Computed properties of Ag2TeF6 (R-3)

Ag2TeF6 was built from Ag2TeCl6 (R-3; itself a constructed crystal) by replacing Cl by F.

We optimised the atoms and lattice with plane-wave r2SCAN+D3(BJ) in our DFT code, keeping the symmetry. For comparison we relaxed it with the hybrid HSE06+D3(BJ) (our DFT code) and rVV10 (our DFT code).

Computing times, on virtual CPUs of a shared AMD EPYC server
Method | k-points | One run
r2SCAN+D3(BJ) (our DFT code) | 5×5×5 | 30 s on 1 CPU
r2SCAN+D3(BJ) (VASP) | 5×5×5 | not given
rVV10 (our DFT code) | 5×5×5 | 19 s on 1 CPU
r2SCAN (GPAW) | 5×5×5 | not given
TM (VASP) | 5×5×5 | not given
HSE12 (VASP) | 3×3×3 | not given
HSE06+D3(BJ) (our DFT code) | 3×3×3 | 32 s on 1 CPU
One run is the wall time to compute the 9-atom cell from scratch, at fixed geometry with those k-points, plus any analysis of its bands, orbitals and charges, which differs between methods. Semilocal runs correct the energies, forces and stresses of HSE06+D3(BJ) (our DFT code) for a coarse k-mesh, and a single run's time leaves them out.

The cell's proportions changed by 33% as it relaxed. A machine-learned potential finds that this structure, once disturbed, distorts and gains at least 55 meV per atom. Spin-orbit coupling is left out of the properties listed below, though the crystal holds Te. HSE06+D3(BJ) (our DFT code): In tests on layered crystals, this functional made a layer's own lattice about 1% too small, and put the layers about 3% too close. The HSE06+D3(BJ) k-mesh is coarse, which can put its gap about 0.05 eV off. A review of the runs doubts the band gap and volume per atom from LDA (CP2K), as this method may have relaxed the cell to another structure than the given one.

data_Ag2TeF6
_symmetry_space_group_name_H-M 'R-3'
_symmetry_Int_Tables_number 148
_cell_length_a 6.312
_cell_length_b 6.312
_cell_length_c 11.562
_cell_angle_alpha 90
_cell_angle_beta 90
_cell_angle_gamma 120
loop_
_atom_site_label
_atom_site_fract_x
_atom_site_fract_y
_atom_site_fract_z
F1 0.2793 0.2988 0.0867
Ag1 0 0 0.3146
Te1 0 0 0

At 0 K, r2SCAN+D3(BJ) finds it unstable, with imaginary vibration at the zone centre (down to 184i cm⁻¹).

Property | r2SCAN+D3(BJ) | HSE06+D3(BJ) | rVV10
Band gap (eV) | 3.11 | 4.30 | 2.71
Formation energy (eV/atom) | −1.647 | −1.522 | −1.630
Volume per atom (Å³) | 14.78 | 15.67 | 15.44
Bulk modulus (GPa) | n/a | 25 | 30
Harmonic-mean electron mass (m_e) | 1.701 | 1.685 | 1.610

In r2SCAN+D3(BJ) the gap is indirect; the valence edge is mainly F p and Ag d; the conduction edge is mainly Te p and F p. Local-orbital LDA in the program CP2K disagrees on the volume per atom, giving 13.61 Å³.